Relaxed point defects in Sb2Se3 (Pnma)

Each is one defect in a periodic cell, named by the atoms that it adds and removes. Nearby atoms may have rearranged, and its site needn't be the most stable one. Unless it was free, the lattice is the bulk crystal's, which may come from another functional.

One Sb vacancy (Sb23Se36, net moment 1 μB), relaxed in r2SCAN+rVV10:
59
Lattice="0 0 -11.6033 0 -11.9671 0 -12.0144 -11.9671 -11.6033" pbc="T T T"
Se -11.065 -22.975 -21.466
Sb -11.501 -18.963 -21.354
Sb -11.706 -14.913 -21.189
Se -9.441 -18.943 -19.664
Se -9.428 -10.976 -19.713
Se -9.521 -14.92 -19.619
Sb -10.335 -20.862 -17.881
Sb -10.302 -16.904 -17.841
Sb -10.32 -12.933 -17.842
Se -7.565 -14.975 -16.755
Se -7.622 -10.979 -16.78
Se -7.59 -18.935 -16.747
Se -11.377 -18.968 -15.954
Se -11.425 -22.901 -15.873
Se -11.371 -14.962 -15.927
Sb -6.367 -16.961 -15.4
Sb -6.398 -12.959 -15.44
Sb -6.473 -8.982 -15.415
Se -8.54 -16.953 -13.819
Se -8.545 -12.966 -13.839
Se -8.624 -8.985 -13.784
Se -5.335 -14.952 -13.106
Se -5.363 -10.968 -13.087
Se -5.391 -7.001 -13.083
Se -1.416 -10.932 -12.165
Se -1.51 -6.969 -12.204
Se -1.526 -2.967 -12.204
Sb -7.757 -18.932 -12.022
Sb -7.703 -14.969 -12.036
Sb -7.734 -11.002 -12.042
Sb -4.233 -12.962 -11.146
Sb -4.248 -8.983 -11.124
Sb -4.247 -4.997 -11.143
Se -10.401 -12.989 -10.96
Se -10.481 -16.849 -10.938
Se -6.643 -16.952 -10.094
Se -6.614 -12.97 -10.082
Se -6.628 -8.98 -10.052
Se -3.466 -14.97 -9.337
Se -3.437 -10.969 -9.331
Se -3.463 -6.98 -9.324
Sb -5.641 -14.964 -7.777
Sb -5.631 -10.971 -7.826
Sb -5.647 -6.986 -7.786
Se -0.683 -8.982 -7.326
Se -0.657 -4.991 -7.325
Se -0.684 -0.956 -7.261
Se -4.485 -12.97 -6.416
Se -4.512 -8.976 -6.394
Se -4.483 -4.988 -6.401
Sb -1.748 -10.972 -5.427
Sb -1.744 -6.995 -5.443
Sb -1.746 -2.984 -5.413
Se -2.555 -12.963 -3.564
Se -2.568 -8.948 -3.565
Se -2.521 -4.986 -3.575
Sb -0.431 -8.974 -2.09
Sb -0.412 -4.963 -1.982
Sb -0.414 -0.949 -2.04
